Relaxed structures from a DFT study of these cases:
- N on Si's site near the interface of pseudomorphic Si0.75Ge0.25 on Si(001)
- N on Si's site with added H near the interface of pseudomorphic Si0.75Ge0.25 on Si(001)

They can include metastable forms and reference structures, such as a clean host or a free molecule. Learned potentials proposed many of the starting structures, and made any amorphous part.

A periodic cell (Ge30HSi210, charge -1), relaxed in r2SCAN:
241
Lattice="12.174 0 0 0 12.174 0 0 0 32.9198" pbc="T T T"
Si 7.9 0.596 0.699
Si 11.549 1.852 0.703
Si 3.021 3.029 0.724
Si 6.663 4.284 0.7
Ge 10.326 5.473 0.726
Si 1.806 6.684 0.729
Si 5.45 7.917 0.725
Ge 9.106 9.132 0.724
Ge 0.614 10.306 0.704
Si 4.252 11.561 0.727
Ge 0 0.024 2.098
Si 3.645 1.212 2.093
Ge 7.296 2.441 2.093
Si 10.955 3.631 2.115
Si 2.392 4.848 2.074
Si 6.09 6.102 2.072
Si 9.736 7.308 2.131
Si 1.213 8.48 2.125
Si 4.843 9.735 2.1
Si 8.46 10.976 2.099
Si 7.898 6.708 3.448
Si 1.851 0.608 3.478
Si 5.457 1.795 3.471
Si 9.15 3.028 3.486
Si 0.589 4.273 3.47
Ge 4.235 5.492 3.451
Si 11.565 7.894 3.489
Si 3.027 9.133 3.478
Si 6.659 10.351 3.471
Ge 10.295 11.567 3.506
Si 6.08 0.001 4.847
Si 7.286 8.515 4.799
Si 10.962 9.71 4.84
Si 2.456 10.972 4.834
Si 9.712 1.243 4.9
Ge 1.2 2.433 4.877
Ge 4.859 3.623 4.885
Ge 8.524 4.877 4.861
Si 12.168 6.076 4.865
Si 3.603 7.316 4.85
Si 7.881 0.638 6.229
Si 1.814 6.681 6.232
Ge 5.472 7.882 6.212
Ge 9.126 9.08 6.211
Ge 0.612 10.366 6.231
Si 4.254 11.613 6.208
Si 11.527 1.825 6.277
Si 3.022 3.047 6.291
Si 6.699 4.251 6.268
Si 10.374 5.464 6.259
Si 12.169 0.027 7.648
Si 3.651 1.223 7.625
Si 7.299 2.439 7.625
Si 10.953 3.65 7.643
Si 2.424 4.876 7.628
Si 6.076 6.052 7.63
Si 9.717 7.249 7.624
Si 1.204 8.497 7.588
Ge 4.877 9.784 7.605
Ge 8.533 10.976 7.62
Si 1.83 0.628 8.993
Si 5.473 1.854 8.983
Si 9.122 3.03 8.999
Si 0.61 4.265 9.004
Si 4.258 5.445 8.991
Si 7.901 6.649 8.978
Ge 11.553 7.913 9.005
Ge 3.002 9.143 9.003
Si 6.707 10.355 9.005
Si 10.372 11.574 9.026
Ge 6.117 0.027 10.377
Si 9.731 1.212 10.368
Si 1.252 2.453 10.361
Si 4.867 3.646 10.382
Si 8.486 4.843 10.356
Si 0.025 6.075 10.386
Ge 3.658 7.269 10.409
Ge 7.314 8.503 10.377
Si 10.953 9.76 10.411
Si 2.378 10.986 10.376
Ge 11.59 1.797 11.745
Ge 10.321 5.508 11.736
Si 7.952 0.627 11.785
Si 3.047 3.057 11.758
Si 6.69 4.256 11.752
Si 1.809 6.673 11.792
Si 5.499 7.874 11.792
Si 9.14 9.158 11.775
Si 0.609 10.342 11.768
Ge 4.223 11.579 11.761
Si 3.617 1.244 13.142
Si 7.327 2.454 13.124
Si 2.451 4.865 13.147
Si 9.702 7.337 13.139
Si 1.243 8.525 13.121
Si 8.536 10.97 13.147
Ge 10.96 3.659 13.174
Si 6.099 6.063 13.154
Ge 4.884 9.713 13.178
Si 0.015 12.135 13.158
Si 1.835 0.577 14.508
Ge 5.483 1.831 14.52
Si 9.098 3.072 14.534
Si 0.652 4.258 14.518
Si 4.269 5.479 14.521
Si 7.91 6.702 14.523
Ge 11.559 7.946 14.506
Si 3.025 9.107 14.545
Si 6.74 10.357 14.54
Si 10.358 11.556 14.512
Ge 9.727 1.221 15.904
Ge 1.238 2.418 15.912
Si 4.881 3.682 15.913
Si 8.519 4.889 15.902
Ge 0.026 6.073 15.923
Si 3.666 7.297 15.9
Si 7.319 8.524 15.896
Si 10.952 9.773 15.919
Si 2.443 10.948 15.889
Si 6.1 12.151 15.909
Si 7.89 0.596 17.295
Si 11.566 1.83 17.306
Si 3.087 3.053 17.289
Si 6.705 4.275 17.271
Si 10.333 5.469 17.285
Si 1.872 6.705 17.296
Si 5.492 7.919 17.26
Si 9.135 9.132 17.271
Si 0.619 10.368 17.259
Si 4.271 11.552 17.253
Si 0.011 -0.001 18.642
Si 3.688 1.207 18.616
Si 7.307 2.442 18.636
Si 10.96 3.656 18.648
Si 2.456 4.87 18.646
Si 6.096 6.096 18.636
Si 9.748 7.309 18.634
Si 1.24 8.545 18.616
Si 4.878 9.738 18.63
Si 8.523 10.949 18.645
Si 1.863 0.603 19.968
Si 5.492 1.826 20.004
Si 9.134 3.042 20.002
Si 0.621 4.269 19.993
Si 4.277 5.483 20.009
Si 7.921 6.701 20.002
Si 11.587 7.937 19.969
Si 3.054 9.14 19.996
Si 6.699 10.344 20.005
Si 10.354 11.562 20.001
Si 1.26 2.429 21.323
Si 0.032 6.122 21.329
Si 6.094 -0.001 21.366
Si 9.736 1.216 21.36
Si 4.884 3.651 21.366
Si 8.524 4.866 21.361
Si 3.661 7.313 21.362
Si 7.308 8.52 21.368
Si 10.961 9.738 21.363
Si 2.445 10.962 21.36
Si 7.919 0.601 22.732
Si 11.621 1.782 22.657
Si 3.05 3.047 22.722
Si 6.705 4.267 22.731
Si 10.371 5.541 22.661
Si 1.837 6.709 22.723
Si 5.484 7.915 22.728
Si 9.134 9.13 22.728
Si 0.614 10.351 22.72
Si 4.262 11.568 22.727
Si 11.293 3.754 23.825
Si 3.617 1.209 24.083
Si 7.22 2.404 24.085
Si 2.475 4.889 24.078
Si 6.1 6.093 24.091
Si 9.746 7.305 24.095
Si 1.22 8.528 24.084
Si 4.865 9.739 24.089
Si 8.509 10.947 24.095
Si 12.162 12.167 24.09
H 10.038 3.35 24.772
Si 1.801 0.604 25.451
Si 5.427 1.807 25.462
Si 0.684 4.29 25.457
Si 4.285 5.487 25.458
Si 7.915 6.699 25.452
Si 11.569 7.919 25.451
Si 3.039 9.134 25.452
Si 6.683 10.342 25.46
Si 10.332 11.563 25.45
Si 8.784 2.938 25.717
Si 1.2 2.43 26.814
Si 4.853 3.649 26.817
Si 12.158 6.089 26.814
Si 3.642 7.305 26.812
Si 7.292 8.517 26.819
Si 10.944 9.738 26.817
Si 2.419 10.957 26.815
Si 6.066 12.162 26.82
Si 9.707 1.155 26.883
Si 8.453 4.907 26.885
Si 7.87 0.576 28.213
Si 11.553 1.834 28.183
Si 3.024 3.045 28.178
Si 6.641 4.263 28.22
Si 10.336 5.47 28.183
Si 1.813 6.697 28.174
Si 5.463 7.907 28.178
Si 9.117 9.129 28.179
Si 0.596 10.349 28.176
Si 4.241 11.561 28.182
Si 12.162 0 29.537
Si 3.636 1.219 29.542
Si 2.415 4.872 29.538
Si 9.715 7.297 29.537
Si 1.202 8.522 29.537
Si 4.854 9.73 29.538
Si 7.277 2.425 29.555
Si 10.936 3.65 29.553
Si 6.036 6.09 29.57
Si 8.493 10.934 29.569
Si 1.811 0.608 30.904
Si 5.454 1.824 30.921
Si 9.104 3.035 30.91
Si 0.597 4.263 30.903
Si 4.22 5.483 30.929
Si 7.882 6.693 30.9
Si 11.546 7.905 30.889
Si 3.034 9.121 30.902
Si 6.665 10.334 30.919
Si 10.334 11.569 30.9
Si 10.939 9.732 32.233
Si 9.727 1.214 32.272
Si 1.204 2.436 32.266
Si 4.837 3.651 32.279
Si 8.477 4.863 32.251
Si 0 6.095 32.259
Si 3.622 7.305 32.29
Si 7.254 8.502 32.264
Si 2.455 10.959 32.251
Si 6.069 12.166 32.274

A periodic cell (Ge30HSi210, net moment 1 μB), relaxed in r2SCAN:
241
Lattice="12.174 0 0 0 12.174 0 0 0 32.9198" pbc="T T T"
Si 7.916 0.602 0.695
Si 11.563 1.858 0.698
Si 3.036 3.037 0.717
Si 6.679 4.291 0.696
Ge 10.343 5.48 0.719
Si 1.827 6.69 0.716
Si 5.468 7.929 0.715
Ge 9.12 9.14 0.718
Ge 0.627 10.314 0.697
Si 4.267 11.57 0.722
Ge 0.012 0.03 2.093
Si 3.658 1.22 2.087
Ge 7.309 2.447 2.088
Si 10.967 3.637 2.11
Si 2.405 4.855 2.067
Si 6.104 6.111 2.063
Si 9.75 7.314 2.123
Si 1.229 8.485 2.114
Si 4.856 9.743 2.093
Si 8.473 10.982 2.094
Ge 4.248 5.498 3.445
Si 7.911 6.713 3.442
Si 1.862 0.613 3.473
Si 5.469 1.801 3.467
Si 9.162 3.033 3.481
Si 0.602 4.278 3.465
Si 11.579 7.898 3.481
Si 3.039 9.138 3.471
Si 6.671 10.356 3.467
Ge 10.307 11.571 3.502
Si 6.088 0.006 4.845
Si 3.612 7.321 4.846
Si 7.295 8.519 4.796
Si 10.973 9.712 4.835
Si 2.465 10.976 4.83
Si 9.721 1.246 4.897
Ge 1.209 2.437 4.873
Ge 4.869 3.628 4.881
Ge 8.532 4.881 4.858
Si 0.004 6.08 4.861
Si 7.888 0.641 6.227
Si 1.822 6.683 6.229
Ge 5.48 7.885 6.209
Ge 9.135 9.082 6.207
Ge 0.62 10.368 6.228
Si 4.261 11.615 6.205
Si 11.535 1.826 6.274
Si 3.031 3.05 6.287
Si 6.707 4.254 6.266
Si 10.382 5.466 6.255
Si 0 0.028 7.646
Si 3.656 1.225 7.623
Si 7.304 2.44 7.624
Si 10.958 3.651 7.642
Si 2.429 4.877 7.627
Si 6.081 6.053 7.628
Si 9.723 7.25 7.622
Si 1.209 8.499 7.587
Ge 4.882 9.786 7.603
Ge 8.539 10.976 7.618
Si 1.834 0.628 8.993
Si 5.477 1.853 8.983
Si 9.127 3.03 8.999
Si 0.614 4.265 9.004
Si 4.262 5.444 8.991
Si 7.905 6.648 8.977
Ge 11.556 7.914 9.004
Ge 3.007 9.142 9.002
Si 6.711 10.354 9.003
Si 10.376 11.574 9.025
Ge 6.118 0.025 10.378
Si 9.733 1.211 10.37
Si 1.253 2.451 10.362
Si 4.867 3.643 10.383
Si 8.487 4.843 10.356
Si 0.026 6.074 10.386
Ge 3.659 7.267 10.409
Ge 7.315 8.502 10.378
Si 10.954 9.759 10.411
Si 2.38 10.984 10.376
Ge 11.591 1.794 11.747
Ge 10.322 5.504 11.736
Si 7.952 0.624 11.787
Si 3.046 3.051 11.76
Si 6.688 4.253 11.753
Si 1.81 6.67 11.792
Si 5.499 7.871 11.793
Si 9.139 9.156 11.778
Si 0.609 10.339 11.77
Ge 4.223 11.576 11.762
Si 3.613 1.236 13.148
Si 7.323 2.45 13.126
Si 2.447 4.861 13.149
Si 9.699 7.333 13.139
Si 1.241 8.52 13.125
Ge 10.957 3.655 13.176
Si 6.095 6.059 13.156
Ge 4.881 9.709 13.18
Si 8.531 10.966 13.152
Si 0.011 12.131 13.163
Si 1.829 0.568 14.518
Ge 5.478 1.826 14.524
Si 9.094 3.067 14.536
Si 0.647 4.253 14.521
Si 4.264 5.473 14.524
Si 7.907 6.696 14.524
Ge 11.555 7.94 14.508
Si 3.023 9.101 14.549
Si 6.733 10.352 14.547
Si 10.355 11.55 14.517
Ge 9.72 1.215 15.908
Ge 1.231 2.412 15.916
Si 4.872 3.676 15.917
Si 8.514 4.883 15.904
Ge 0.019 6.068 15.925
Si 3.662 7.29 15.904
Si 7.315 8.516 15.899
Si 10.947 9.764 15.922
Si 2.433 10.935 15.9
Si 6.088 12.147 15.917
Si 7.882 0.589 17.3
Si 11.558 1.821 17.31
Si 3.077 3.047 17.295
Si 6.697 4.27 17.273
Si 10.327 5.46 17.289
Si 1.864 6.699 17.3
Si 5.488 7.911 17.264
Si 9.13 9.12 17.274
Si 0.607 10.348 17.275
Si 4.257 11.548 17.265
Si 3.667 1.204 18.634
Si 7.295 2.437 18.637
Si 6.093 6.089 18.642
Si 9.741 7.296 18.643
Si 1.222 8.522 18.645
Si 4.871 9.73 18.634
Si 8.514 10.937 18.645
Si 0 12.164 18.649
Si 10.949 3.648 18.655
Si 2.447 4.868 18.651
Si 1.837 0.601 19.994
Si 5.48 1.821 20.007
Si 9.12 3.035 20.003
Si 0.612 4.263 19.999
Si 4.269 5.48 20.008
Si 7.919 6.691 20.011
Si 11.567 7.9 20.006
Si 3.048 9.133 20.002
Si 6.692 10.336 20.007
Si 10.344 11.545 20
Si 9.724 1.202 21.347
Si 1.231 2.434 21.343
Si 4.869 3.65 21.365
Si 8.526 4.857 21.376
Si 0.004 6.073 21.377
Si 3.656 7.308 21.364
Si 7.304 8.514 21.373
Si 10.959 9.725 21.367
Si 2.439 10.955 21.365
Si 6.089 12.168 21.366
Si 7.913 0.599 22.73
Si 11.574 1.795 22.666
Si 3.043 3.043 22.727
Si 6.69 4.259 22.727
Si 10.354 5.458 22.741
Si 1.833 6.699 22.725
Si 5.477 7.912 22.732
Si 9.134 9.118 22.73
Si 0.613 10.337 22.725
Si 4.261 11.566 22.727
Si 3.646 1.216 24.089
Si 7.282 2.429 24.082
Si 2.454 4.882 24.082
Si 6.091 6.088 24.092
Si 9.746 7.29 24.097
Si 1.221 8.519 24.089
Si 4.869 9.741 24.09
Si 8.523 10.948 24.093
Si 12.171 12.172 24.068
Si 10.995 3.537 24.174
H 11.397 2.272 25.126
Si 1.812 0.625 25.443
Si 3.042 9.14 25.45
Si 10.344 11.585 25.446
Si 5.466 1.826 25.453
Si 9.068 3.05 25.474
Si 0.652 4.309 25.473
Si 4.269 5.484 25.455
Si 7.912 6.704 25.454
Si 11.565 7.928 25.453
Si 6.692 10.353 25.452
Si 6.08 0.003 26.815
Si 9.716 1.228 26.821
Si 1.225 2.458 26.816
Si 4.868 3.655 26.815
Si 8.505 4.886 26.825
Si 0 6.116 26.825
Si 3.652 7.313 26.809
Si 7.303 8.53 26.813
Si 10.952 9.758 26.808
Si 2.427 10.971 26.805
Si 7.901 0.604 28.184
Si 11.561 1.845 28.165
Si 3.05 3.046 28.184
Si 6.685 4.263 28.184
Si 10.345 5.48 28.175
Si 1.832 6.71 28.18
Si 5.478 7.915 28.17
Si 9.129 9.141 28.172
Si 0.607 10.358 28.17
Si 4.252 11.572 28.173
Si 0.001 0.015 29.525
Si 3.656 1.223 29.544
Si 7.296 2.434 29.542
Si 10.955 3.659 29.544
Si 2.437 4.879 29.535
Si 6.074 6.09 29.538
Si 9.732 7.308 29.528
Si 1.22 8.537 29.537
Si 4.868 9.741 29.527
Si 8.515 10.959 29.543
Si 1.824 0.616 30.897
Si 5.474 1.831 30.913
Si 9.123 3.045 30.898
Si 0.614 4.272 30.897
Si 4.252 5.487 30.909
Si 7.902 6.702 30.889
Si 11.562 7.915 30.883
Si 3.052 9.134 30.897
Si 6.686 10.351 30.897
Si 10.351 11.58 30.888
Si 8.494 4.872 32.244
Si 10.952 9.743 32.225
Si 2.47 10.969 32.247
Si 6.086 0 32.268
Si 9.741 1.223 32.265
Si 1.218 2.443 32.26
Si 4.855 3.659 32.272
Si 0.017 6.104 32.251
Si 3.647 7.312 32.275
Si 7.273 8.518 32.25

A periodic cell (Ge30HSi210, charge +1), relaxed in r2SCAN:
241
Lattice="12.174 0 0 0 12.174 0 0 0 32.9198" pbc="T T T"
Si 7.923 0.591 0.702
Si 11.575 1.846 0.706
Si 3.048 3.026 0.721
Si 6.688 4.277 0.703
Ge 10.354 5.468 0.727
Si 1.839 6.677 0.719
Si 5.477 7.912 0.723
Ge 9.13 9.124 0.729
Ge 0.64 10.3 0.707
Si 4.284 11.556 0.732
Ge 0.023 0.018 2.1
Si 3.668 1.209 2.091
Ge 7.319 2.436 2.095
Si 10.978 3.626 2.116
Si 2.417 4.844 2.072
Si 6.114 6.097 2.071
Si 9.76 7.3 2.133
Si 1.241 8.471 2.119
Si 4.87 9.729 2.101
Si 8.483 10.97 2.099
Si 7.92 6.702 3.449
Si 1.873 0.604 3.477
Si 5.478 1.792 3.471
Si 9.172 3.024 3.486
Si 0.613 4.269 3.469
Ge 4.257 5.489 3.451
Si 11.591 7.888 3.486
Si 3.05 9.129 3.476
Si 6.682 10.345 3.473
Ge 10.316 11.562 3.506
Si 3.622 7.313 4.85
Si 7.306 8.51 4.801
Si 10.983 9.704 4.837
Si 2.475 10.968 4.832
Si 6.097 12.171 4.847
Si 9.729 1.238 4.9
Ge 1.219 2.429 4.876
Ge 4.878 3.62 4.885
Ge 8.542 4.872 4.862
Si 0.014 6.072 4.864
Si 7.896 0.636 6.228
Si 1.831 6.679 6.231
Ge 5.489 7.88 6.212
Ge 9.145 9.077 6.21
Ge 0.628 10.363 6.229
Si 4.27 11.61 6.207
Si 11.543 1.822 6.275
Si 3.039 3.045 6.289
Si 6.715 4.248 6.268
Si 10.391 5.461 6.257
Si 0.008 0.024 7.645
Si 3.664 1.221 7.623
Si 7.312 2.435 7.624
Si 10.966 3.647 7.642
Si 2.438 4.874 7.627
Si 6.089 6.05 7.628
Si 9.732 7.246 7.622
Si 1.217 8.495 7.587
Ge 4.89 9.781 7.603
Ge 8.547 10.972 7.617
Si 1.841 0.627 8.991
Si 5.484 1.851 8.981
Si 9.134 3.029 8.998
Si 0.621 4.264 9.002
Si 4.27 5.443 8.989
Si 7.913 6.647 8.976
Ge 11.563 7.913 9.003
Ge 3.014 9.141 9.001
Si 6.718 10.353 9.002
Si 10.383 11.573 9.023
Ge 6.125 0.025 10.374
Si 9.739 1.211 10.366
Si 1.26 2.451 10.358
Si 4.875 3.644 10.38
Si 8.495 4.843 10.354
Si 0.033 6.075 10.383
Ge 3.667 7.267 10.406
Ge 7.322 8.502 10.374
Si 10.96 9.76 10.408
Si 2.386 10.984 10.372
Ge 11.597 1.798 11.741
Si 6.695 4.257 11.749
Ge 10.328 5.508 11.731
Si 7.957 0.628 11.782
Si 3.052 3.055 11.754
Si 1.816 6.674 11.787
Si 5.505 7.874 11.789
Si 9.144 9.16 11.773
Si 0.614 10.343 11.764
Ge 4.229 11.579 11.757
Si 3.62 1.242 13.14
Si 7.329 2.454 13.121
Si 2.454 4.865 13.143
Si 9.704 7.337 13.133
Si 1.245 8.525 13.117
Si 8.535 10.972 13.146
Ge 10.963 3.659 13.169
Si 6.101 6.063 13.151
Ge 4.886 9.713 13.174
Si 0.017 12.136 13.155
Si 1.835 0.577 14.507
Ge 5.483 1.832 14.516
Si 9.1 3.075 14.528
Si 0.653 4.26 14.513
Si 4.27 5.48 14.518
Si 7.912 6.705 14.518
Ge 11.559 7.949 14.499
Si 3.026 9.108 14.541
Si 6.736 10.361 14.54
Si 10.359 11.559 14.507
Ge 9.725 1.224 15.898
Ge 1.236 2.42 15.905
Si 4.878 3.683 15.909
Si 8.519 4.891 15.896
Ge 0.023 6.077 15.913
Si 3.663 7.298 15.894
Si 7.318 8.527 15.891
Si 10.952 9.775 15.91
Si 2.439 10.946 15.887
Si 6.09 12.156 15.911
Si 7.886 0.6 17.289
Si 11.563 1.833 17.298
Si 3.081 3.056 17.285
Si 6.702 4.279 17.264
Si 10.332 5.472 17.279
Si 1.865 6.707 17.289
Si 5.487 7.924 17.25
Si 9.134 9.136 17.262
Si 0.614 10.365 17.258
Si 4.258 11.558 17.258
Si 0.006 0.004 18.637
Si 3.666 1.215 18.629
Si 7.301 2.445 18.627
Si 10.954 3.659 18.643
Si 2.445 4.874 18.64
Si 6.09 6.103 18.623
Si 9.745 7.314 18.625
Si 1.231 8.542 18.622
Si 4.872 9.741 18.625
Si 8.519 10.952 18.636
Si 1.835 0.615 19.991
Si 5.485 1.829 19.995
Si 9.127 3.047 19.992
Si 0.613 4.269 19.994
Si 4.266 5.495 19.989
Si 7.915 6.713 19.984
Si 11.576 7.93 19.976
Si 3.049 9.142 19.993
Si 6.696 10.347 19.994
Si 10.351 11.564 19.989
Si 9.741 1.22 21.345
Si 4.856 3.662 21.339
Si 8.521 4.882 21.339
Si 0.019 6.112 21.335
Si 6.092 0.001 21.355
Si 1.224 2.439 21.354
Si 3.655 7.314 21.354
Si 7.306 8.527 21.358
Si 10.963 9.745 21.352
Si 2.444 10.967 21.356
Si 7.927 0.605 22.709
Si 11.565 1.819 22.706
Si 3.046 3.049 22.719
Si 6.676 4.295 22.685
Si 10.354 5.522 22.677
Si 1.832 6.704 22.718
Si 5.478 7.924 22.716
Si 9.136 9.141 22.712
Si 0.616 10.351 22.714
Si 4.268 11.571 22.719
Si 7.246 2.441 24.021
Si 11.01 3.699 24.017
Si 0.019 0.006 24.082
Si 3.659 1.222 24.079
Si 2.439 4.874 24.079
Si 6.079 6.099 24.079
Si 9.746 7.318 24.077
Si 1.226 8.527 24.081
Si 4.87 9.745 24.08
Si 8.516 10.957 24.086
Si 9.033 3.355 25.21
Si 1.842 0.602 25.447
Si 4.261 5.483 25.444
Si 7.903 6.739 25.43
Si 11.581 7.892 25.439
Si 3.051 9.131 25.445
Si 6.693 10.351 25.445
Si 10.383 11.485 25.425
Si 5.475 1.834 25.455
Si 0.62 4.263 25.453
H 9.46 2.135 26.13
Si 1.233 2.426 26.801
Si 4.865 3.658 26.806
Si 8.498 4.944 26.834
Si 0.015 6.081 26.814
Si 3.657 7.306 26.806
Si 7.303 8.539 26.816
Si 10.981 9.691 26.828
Si 2.447 10.952 26.81
Si 6.085 12.171 26.802
Si 9.851 0.904 27.049
Si 7.869 0.561 28.235
Si 11.641 1.816 28.24
Si 3.051 3.041 28.176
Si 6.686 4.249 28.175
Si 10.366 5.469 28.173
Si 1.84 6.692 28.174
Si 5.483 7.904 28.169
Si 9.138 9.114 28.18
Si 0.632 10.333 28.178
Si 4.267 11.561 28.178
Si 3.663 1.215 29.539
Si 2.445 4.867 29.535
Si 6.086 6.079 29.537
Si 9.742 7.286 29.54
Si 1.234 8.511 29.542
Si 4.88 9.727 29.531
Si 7.312 2.435 29.551
Si 10.957 3.649 29.557
Si 8.529 10.915 29.577
Si 0.04 12.137 29.574
Si 1.858 0.597 30.924
Si 5.482 1.82 30.912
Si 9.134 3.03 30.914
Si 0.627 4.259 30.902
Si 4.264 5.471 30.907
Si 7.91 6.683 30.896
Si 11.574 7.899 30.889
Si 3.065 9.116 30.901
Si 6.688 10.325 30.918
Si 10.364 11.559 30.911
Si 10.965 9.72 32.241
Si 9.753 1.208 32.277
Si 1.229 2.431 32.267
Si 4.866 3.647 32.275
Si 8.504 4.859 32.255
Si 0.027 6.089 32.258
Si 3.661 7.295 32.277
Si 7.284 8.496 32.264
Si 2.491 10.944 32.263
Si 6.096 12.163 32.271
